Relaxed structures from a DFT study of an O vacancy near the interface of Al2O3 on GaN(0001)

They can include metastable forms and reference structures, such as a clean host or a free molecule. Learned potentials proposed many of the starting structures, and made any amorphous part.

A reaction's end (Al52Ga75H5N75O78, charge +1), relaxed in HSE06:
285
Lattice="11.4785 0 0 -0.4415 11.47 0 -0.3313 -0.3754 23.6772" pbc="T T T"
N 7.861 5.497 0.048
N 0.794 10.085 0.04
N 8.747 2.452 0.13
N 2.533 4.006 0.065
N 10.955 4.784 0.114
N 6.538 0.172 0.241
N 0.339 1.687 0.2
N 4.745 6.266 0.172
N 6.957 8.554 0.157
N 3.897 9.361 0.188
N 1.682 7.064 0.265
N 10.041 7.832 0.316
N 9.151 10.885 0.297
Ga 5.16 1.483 0.677
Ga 2.16 2.2 0.699
Ga 7.361 3.739 0.683
Ga 2.543 10.629 0.746
Ga 10.482 3.013 0.776
Ga 4.309 4.472 0.755
Ga 1.224 5.241 0.794
Ga 9.581 5.997 0.806
Ga 6.554 6.749 0.777
Ga 3.478 7.571 0.83
Ga 0.342 8.357 0.845
Ga 5.662 9.828 0.828
Ga 10.966 11.338 0.802
Ga 8.3 0.73 0.865
Ga 8.678 9.082 0.899
N 5.186 1.452 2.668
N 2.117 2.213 2.674
N 10.508 2.982 2.729
N 7.398 3.737 2.684
N 4.309 4.5 2.718
N 1.232 5.271 2.744
N 6.531 6.794 2.739
N 2.543 10.632 2.713
N 10.958 11.383 2.746
N 8.29 0.7 2.79
N 9.616 6.019 2.76
N 3.44 7.57 2.767
N 0.357 8.338 2.781
N 8.723 9.097 2.82
N 5.647 9.862 2.768
Ga 3.433 0.947 3.345
Ga 5.641 3.226 3.336
Ga 6.508 0.194 3.369
Ga 0.359 1.708 3.362
Ga 8.732 2.495 3.373
Ga 2.552 3.986 3.363
Ga 10.948 4.758 3.391
Ga 7.845 5.508 3.365
Ga 4.765 6.281 3.366
Ga 1.676 7.05 3.401
Ga 10.061 7.808 3.394
Ga 6.955 8.576 3.411
Ga 3.869 9.366 3.378
Ga 0.799 10.121 3.406
Ga 9.184 10.892 3.401
N 6.52 0.197 5.322
N 3.427 0.952 5.31
N 0.356 1.71 5.326
N 8.747 2.486 5.333
N 5.643 3.241 5.302
N 2.546 4 5.327
N 10.952 4.764 5.349
N 7.855 5.532 5.322
N 4.763 6.304 5.326
N 10.069 7.817 5.348
N 3.869 9.369 5.335
N 1.671 7.054 5.356
N 6.97 8.6 5.357
N 0.791 10.119 5.354
N 9.193 10.895 5.35
Ga 5.189 1.463 5.95
Ga 7.409 3.752 5.947
Ga 4.316 4.516 5.939
Ga -0.08 -0.067 5.99
Ga 8.294 0.695 5.954
Ga 2.112 2.222 5.98
Ga 10.516 2.981 5.982
Ga 1.231 5.272 5.995
Ga 9.62 6.034 5.972
Ga 6.535 6.807 5.955
Ga 3.438 7.58 5.964
Ga 0.35 8.335 5.989
Ga 8.754 9.105 5.968
Ga 5.638 9.885 5.956
Ga 2.549 10.646 5.977
N 8.302 0.688 7.909
N 5.179 1.472 7.902
N 7.414 3.758 7.899
N 4.313 4.539 7.894
N 9.622 6.033 7.933
N 6.548 6.831 7.908
N 3.434 7.594 7.931
N 8.779 9.111 7.922
N 5.639 9.901 7.909
N 2.541 10.653 7.935
N -0.061 -0.071 7.951
N 2.109 2.236 7.95
N 10.529 2.98 7.951
N 1.226 5.281 7.975
N 0.353 8.335 7.951
Ga 6.521 0.224 8.542
Ga 8.74 2.475 8.521
Ga 5.637 3.257 8.504
Ga 7.853 5.539 8.549
Ga 4.782 6.319 8.506
Ga 6.993 8.64 8.498
Ga 3.873 9.394 8.537
Ga 3.426 0.96 8.585
Ga 0.362 1.697 8.619
Ga 2.574 4.013 8.578
Ga 10.927 4.77 8.604
Ga 1.673 7.073 8.574
Ga 10.071 7.806 8.582
Ga 0.798 10.107 8.611
Ga 9.205 10.904 8.563
N 5.628 3.285 10.431
N 7.019 8.7 10.429
N 6.498 0.268 10.493
N 3.396 0.963 10.549
N 8.738 2.484 10.455
N 7.822 5.544 10.514
N 4.802 6.357 10.462
N 10.075 7.769 10.547
N 3.867 9.408 10.503
N 9.238 10.921 10.516
N 0.364 1.676 10.616
N 2.605 4.033 10.562
N 10.914 4.772 10.605
N 1.696 7.067 10.576
N 0.813 10.05 10.588
Ga 7.389 3.733 11.048
Ga 3.484 7.612 11.004
Ga 5.665 9.943 11.043
Ga 8.292 0.703 11.147
Ga 5.162 1.542 11.149
Ga 10.469 2.941 11.115
Ga 4.396 4.582 11.115
Ga 1.246 5.276 11.119
Ga 6.562 6.907 11.055
Ga 8.8 9.148 11.079
Ga 2.127 2.26 11.218
Ga 0.334 8.274 11.248
Ga 2.545 10.658 11.213
Ga -0.05 -0.142 11.271
Ga 9.536 6.027 11.264
H 8.342 0.672 12.687
O 6.698 7.478 12.801
O 4.833 1.902 12.923
O 7.297 3.348 12.866
O 9.173 9.041 12.921
O 5.41 9.979 12.877
O 10.356 2.961 13.039
O 4.828 4.794 12.959
O 1.153 5.213 12.992
O 3.81 7.527 12.958
O 1.795 2.551 13.069
O 9.025 6.137 13.128
O -0.185 10.846 13.088
O 2.609 10.838 13.124
O 0.233 7.961 13.201
H 3.151 8.056 13.435
Al 5.598 3.266 13.738
Al 0.424 3.659 13.739
Al 8.282 7.723 13.651
Al 8.697 2.853 13.848
Al 5.53 8.421 13.863
Al 4.232 10.856 13.908
Al 10.665 9.375 14.018
Al 4.125 5.963 14.137
Al 0.456 6.446 14.104
Al 1.614 -0.19 14.333
Al 2.728 2.517 14.594
O 8.604 1.296 14.737
O 10.931 5.015 14.653
Al 9.232 5.642 14.95
O 7.118 8.667 14.862
O 4.301 9.361 14.945
O 5.471 0.437 15.042
O 4.078 3.591 15.024
O 5.361 6.913 14.955
O 9.669 7.516 15.094
O 0.392 0.903 15.168
O 8.811 3.948 15.177
O 0.763 9.757 15.231
O 9.535 10.287 15.245
O 2.95 0.872 15.258
O 6.554 2.933 15.251
Al 10.133 0.569 15.362
O 1.233 3.322 15.386
Al 6.976 1.148 15.596
O 7.606 5.921 15.897
O 0.938 6.382 15.888
Al 8.067 9.676 15.977
Al 2.671 6.445 16.183
Al 6.624 7.367 16.177
Al 7.387 4.155 16.342
Al 0.024 4.885 16.382
Al 4.442 0.855 16.52
O 7.263 11.088 16.554
Al 0.586 1.991 16.691
Al 4.074 9.129 16.653
O 10.276 1.52 16.827
Al 4.283 3.952 16.766
O 2.575 8.161 16.783
Al 1.042 9.16 16.855
O 10.008 5.751 16.964
Al 9.675 7.511 16.99
O 8.066 8.296 17.09
O 6.118 1.398 17.22
O 5.352 8.039 17.333
O 3.786 2.365 17.356
O 5.867 4.478 17.4
O 3.121 5.201 17.409
O 10.878 8.756 17.409
O 3.937 10.727 17.43
O 0.098 3.593 17.564
O 8.504 3.815 17.78
Al 7.12 0.325 18.08
O 1.442 1.337 18.102
Al 9.488 2.423 18.078
O 1.562 9.844 18.465
Al 9.105 5.316 18.69
O 8.465 1.135 18.78
O 9.688 7.161 18.965
Al 3.397 2.336 19.094
Al 5.058 7.656 19.058
Al 10.277 9.267 19.064
Al 1.517 -0.033 19.2
Al 5.894 4.641 19.232
O 5.882 10.735 19.23
Al 2.876 5.332 19.331
O 1.573 6.624 19.337
O 8.68 10.071 19.332
Al 4.058 10.613 19.348
O -0.646 10.98 19.266
Al 0.313 3.438 19.409
O 2.16 3.645 19.407
O 4.615 5.991 19.385
O 3.714 8.772 19.379
O 10.544 2.167 19.497
O 3.387 0.584 19.589
O 10.676 4.907 19.561
Al 1.902 8.421 19.627
Al 9.856 0.458 19.689
O 4.874 3.245 19.719
O 7.549 5.191 19.704
Al -0.245 6.643 19.85
O 6.481 8.069 19.936
Al 7.111 9.654 19.865
O 0.079 8.484 20.076
O 1.565 -0.301 21.122
O 0.532 3.584 21.325
O 3.015 5.171 21.284
O 3.945 10.586 21.303
O 9.322 0.604 21.416
O 6.739 2.059 21.383
O 2.018 8.613 21.446
O 3.407 2.273 21.518
O 5.801 4.784 21.53
Al 5.266 2.933 21.598
O 8.949 3.839 21.6
O 10.775 6.328 21.587
O 7.242 9.74 21.628
Al 3.151 0.437 21.673
Al 7.605 5.127 21.657
O 8.017 6.918 21.733
O 4.815 7.636 21.737
Al 2.238 3.646 21.841
O 10.023 9.254 21.765
Al 0.46 9.576 21.767
Al 8.353 2.118 21.924
Al 10.599 4.509 21.89
Al 6.62 8.057 21.898
Al 4.46 5.893 21.988
Al 3.637 8.98 22.012
Al 9.617 7.526 22.174
Al 8.757 10.46 22.159
H 6.25 -0.229 22.9
H -0.017 1.296 22.859
H 1.347 6.721 22.924
N 3.093 0.511 23.645
N 5.26 2.868 23.659
